Relaxed structures from a DFT study of MoO2(CH3)F adsorbed on Mo(110)

They can include metastable forms and reference structures, such as a clean host or a free molecule. Learned potentials proposed many of the starting structures, and made any amorphous part.

A slab (CFH3Mo65O2), relaxed in rev-vdW-DF2 with the first 32 atoms held:
72
Lattice="10.9074 0 0 -3.6358 10.2836 0 0 0 22.5" pbc="T T F"
Mo 0 0 6
Mo 2.727 0 6
Mo 5.454 0 6
Mo 8.181 0 6
Mo -0.909 2.571 6
Mo 1.818 2.571 6
Mo 4.545 2.571 6
Mo 7.272 2.571 6
Mo -1.818 5.142 6
Mo 0.909 5.142 6
Mo 3.636 5.142 6
Mo 6.363 5.142 6
Mo -2.727 7.713 6
Mo 0 7.713 6
Mo 2.727 7.713 6
Mo 5.454 7.713 6
Mo 0.909 1.285 8.226
Mo 3.636 1.285 8.226
Mo 6.363 1.285 8.226
Mo 9.089 1.285 8.226
Mo 0 3.856 8.226
Mo 2.727 3.856 8.226
Mo 5.454 3.856 8.226
Mo 8.181 3.856 8.226
Mo -0.909 6.427 8.226
Mo 1.818 6.427 8.226
Mo 4.545 6.427 8.226
Mo 7.272 6.427 8.226
Mo -1.818 8.998 8.226
Mo 0.909 8.998 8.226
Mo 3.636 8.998 8.226
Mo 6.363 8.998 8.226
Mo 5.481 0.02 10.445
Mo 9.059 5.108 10.435
Mo 8.201 0.002 10.459
Mo -0.892 2.557 10.464
Mo 1.817 2.564 10.464
Mo 4.541 2.58 10.451
Mo 7.269 2.571 10.473
Mo 0.912 5.125 10.476
Mo 3.636 5.148 10.459
Mo 6.342 5.155 10.455
Mo -0.011 7.715 10.454
Mo 2.723 7.728 10.474
Mo 5.449 7.717 10.474
Mo 8.161 7.717 10.477
Mo -3.623 10.282 10.476
Mo -0.896 10.278 10.466
Mo 8.167 3.851 12.549
Mo -0.965 6.378 12.506
Mo 0.912 1.292 12.611
Mo 3.621 1.291 12.61
Mo 6.358 1.303 12.55
Mo 9.11 1.298 12.618
Mo 2.812 3.787 12.592
Mo 5.463 3.893 12.622
Mo 4.544 6.414 12.605
Mo 6.275 9.05 12.596
Mo 0.045 3.887 12.684
Mo 1.843 6.348 12.665
Mo 7.277 6.477 12.706
Mo 3.602 8.941 12.685
Mo -1.82 9.002 12.729
Mo 0.933 9.03 12.699
O 0.349 5.7 13.995
O -2.131 7.303 14.005
Mo -0.092 7.684 14.537
C 2.055 8.912 14.691
H 3.176 8.712 14.757
H 1.88 9.821 15.284
H 1.781 8.035 15.38
F -0.618 8.8 15.988

A slab (CFH3Mo65O2), relaxed in rev-vdW-DF2 with the first 32 atoms held:
72
Lattice="10.9074 0 0 -3.6358 10.2836 0 0 0 22.5" pbc="T T F"
Mo 0 0 6
Mo 2.727 0 6
Mo 5.454 0 6
Mo 8.181 0 6
Mo -0.909 2.571 6
Mo 1.818 2.571 6
Mo 4.545 2.571 6
Mo 7.272 2.571 6
Mo -1.818 5.142 6
Mo 0.909 5.142 6
Mo 3.636 5.142 6
Mo 6.363 5.142 6
Mo -2.727 7.713 6
Mo 0 7.713 6
Mo 2.727 7.713 6
Mo 5.454 7.713 6
Mo 0.909 1.285 8.226
Mo 3.636 1.285 8.226
Mo 6.363 1.285 8.226
Mo 9.089 1.285 8.226
Mo 0 3.856 8.226
Mo 2.727 3.856 8.226
Mo 5.454 3.856 8.226
Mo 8.181 3.856 8.226
Mo -0.909 6.427 8.226
Mo 1.818 6.427 8.226
Mo 4.545 6.427 8.226
Mo 7.272 6.427 8.226
Mo -1.818 8.998 8.226
Mo 0.909 8.998 8.226
Mo 3.636 8.998 8.226
Mo 6.363 8.998 8.226
Mo 10.886 0.009 10.444
Mo 6.373 5.166 10.439
Mo -0.928 10.264 10.436
Mo 8.17 0.01 10.477
Mo -0.906 2.567 10.466
Mo 1.802 2.575 10.473
Mo 4.553 2.565 10.474
Mo 7.268 2.572 10.479
Mo -1.816 5.14 10.463
Mo 0.919 5.144 10.472
Mo 3.642 5.145 10.468
Mo -2.725 7.717 10.468
Mo 0.015 7.697 10.456
Mo 2.729 7.711 10.468
Mo 5.452 7.72 10.458
Mo 1.819 10.265 10.467
Mo 3.589 1.253 12.518
Mo -1.834 8.992 12.539
Mo 9.153 1.296 12.601
Mo -0.066 3.939 12.589
Mo 8.166 3.867 12.601
Mo 1.829 6.441 12.613
Mo 4.532 6.408 12.623
Mo 7.244 6.399 12.576
Mo -0.883 6.456 12.615
Mo 3.727 8.955 12.592
Mo 6.383 9.025 12.615
Mo 0.92 1.348 12.698
Mo 5.425 3.83 12.667
Mo 2.679 3.886 12.719
Mo 0.969 9.027 12.676
Mo 6.451 1.284 12.809
O 4.838 0.404 13.96
O 2.381 2.222 13.952
Mo 4.595 2.376 14.596
H 7.396 1.392 14.721
C 6.583 1.946 15.31
H 7.097 2.829 15.714
F 4.165 3.599 15.979
H 6.36 1.22 16.119

A slab (CFH3Mo65O2), relaxed in rev-vdW-DF2 with the first 32 atoms held:
72
Lattice="10.9074 0 0 -3.6358 10.2836 0 0 0 22.5" pbc="T T F"
Mo 0 0 6
Mo 2.727 0 6
Mo 5.454 0 6
Mo 8.181 0 6
Mo -0.909 2.571 6
Mo 1.818 2.571 6
Mo 4.545 2.571 6
Mo 7.272 2.571 6
Mo -1.818 5.142 6
Mo 0.909 5.142 6
Mo 3.636 5.142 6
Mo 6.363 5.142 6
Mo -2.727 7.713 6
Mo 0 7.713 6
Mo 2.727 7.713 6
Mo 5.454 7.713 6
Mo 0.909 1.285 8.226
Mo 3.636 1.285 8.226
Mo 6.363 1.285 8.226
Mo 9.089 1.285 8.226
Mo 0 3.856 8.226
Mo 2.727 3.856 8.226
Mo 5.454 3.856 8.226
Mo 8.181 3.856 8.226
Mo -0.909 6.427 8.226
Mo 1.818 6.427 8.226
Mo 4.545 6.427 8.226
Mo 7.272 6.427 8.226
Mo -1.818 8.998 8.226
Mo 0.909 8.998 8.226
Mo 3.636 8.998 8.226
Mo 6.363 8.998 8.226
Mo 7.289 2.591 10.436
Mo 0.917 5.113 10.434
Mo -0.006 7.667 10.419
Mo 0.005 0.005 10.452
Mo 5.459 0.014 10.498
Mo 8.18 0.001 10.481
Mo -0.906 2.568 10.463
Mo 1.839 2.557 10.475
Mo 4.55 2.567 10.469
Mo 3.624 5.145 10.47
Mo 6.357 5.147 10.459
Mo 9.088 5.135 10.462
Mo 2.715 7.711 10.485
Mo 5.443 7.725 10.47
Mo 8.174 7.715 10.464
Mo -0.91 10.273 10.455
Mo 0.907 1.276 12.589
Mo 9.144 1.281 12.586
Mo 6.348 1.375 12.63
Mo 0.019 3.882 12.598
Mo 2.722 3.924 12.586
Mo 5.488 3.853 12.598
Mo 8.189 3.862 12.58
Mo -0.899 6.403 12.558
Mo 4.63 6.405 12.578
Mo 7.289 6.433 12.61
Mo -1.845 9.002 12.602
Mo 0.794 8.966 12.592
Mo 6.326 9.008 12.612
Mo 1.855 6.434 12.688
Mo 3.649 1.286 12.812
Mo 3.695 9.018 12.802
O 2.16 8.005 13.909
O 6.817 0.151 14.291
H 3.152 2.242 14.519
Mo 1.315 10.16 14.686
C 3.787 1.582 15.249
H 4.417 2.344 15.733
H 3.024 1.216 15.954
F 0.427 9.207 16.065

A slab (CFH3Mo65O2), relaxed in rev-vdW-DF2 with the first 32 atoms held:
72
Lattice="10.9074 0 0 -3.6358 10.2836 0 0 0 22.5" pbc="T T F"
Mo 0 0 6
Mo 2.727 0 6
Mo 5.454 0 6
Mo 8.181 0 6
Mo -0.909 2.571 6
Mo 1.818 2.571 6
Mo 4.545 2.571 6
Mo 7.272 2.571 6
Mo -1.818 5.142 6
Mo 0.909 5.142 6
Mo 3.636 5.142 6
Mo 6.363 5.142 6
Mo -2.727 7.713 6
Mo 0 7.713 6
Mo 2.727 7.713 6
Mo 5.454 7.713 6
Mo 0.909 1.285 8.226
Mo 3.636 1.285 8.226
Mo 6.363 1.285 8.226
Mo 9.089 1.285 8.226
Mo 0 3.856 8.226
Mo 2.727 3.856 8.226
Mo 5.454 3.856 8.226
Mo 8.181 3.856 8.226
Mo -0.909 6.427 8.226
Mo 1.818 6.427 8.226
Mo 4.545 6.427 8.226
Mo 7.272 6.427 8.226
Mo -1.818 8.998 8.226
Mo 0.909 8.998 8.226
Mo 3.636 8.998 8.226
Mo 6.363 8.998 8.226
Mo 8.202 0.013 10.448
Mo 7.271 2.589 10.439
Mo 0.903 5.104 10.433
Mo 5.447 0.003 10.466
Mo -0.902 2.56 10.467
Mo 1.829 2.552 10.45
Mo 4.54 2.565 10.465
Mo 3.634 5.135 10.476
Mo 6.358 5.144 10.468
Mo 9.085 5.143 10.455
Mo -2.726 7.722 10.467
Mo -0.006 7.706 10.451
Mo 2.727 7.718 10.488
Mo 5.457 7.727 10.489
Mo -3.618 10.274 10.457
Mo -0.897 10.271 10.48
Mo 0.915 1.263 12.623
Mo 6.358 1.285 12.628
Mo 9.13 1.28 12.555
Mo 3.577 1.366 12.589
Mo 5.531 3.805 12.594
Mo 8.201 3.838 12.615
Mo 0.009 3.856 12.555
Mo -0.89 6.427 12.614
Mo 1.736 6.449 12.603
Mo 7.339 6.355 12.588
Mo -1.835 8.986 12.599
Mo 3.604 9.103 12.625
Mo 2.79 3.886 12.705
Mo 4.62 6.354 12.739
Mo 6.348 8.916 12.703
Mo 0.952 8.98 12.743
O 3.032 5.535 14.017
O 4.839 8.079 14
C 2.311 9.939 14.473
Mo 2.878 7.561 14.551
H 1.204 9.892 14.716
H 6.222 0.715 14.765
H 2.817 9.443 15.379
F 1.695 7.326 16.032
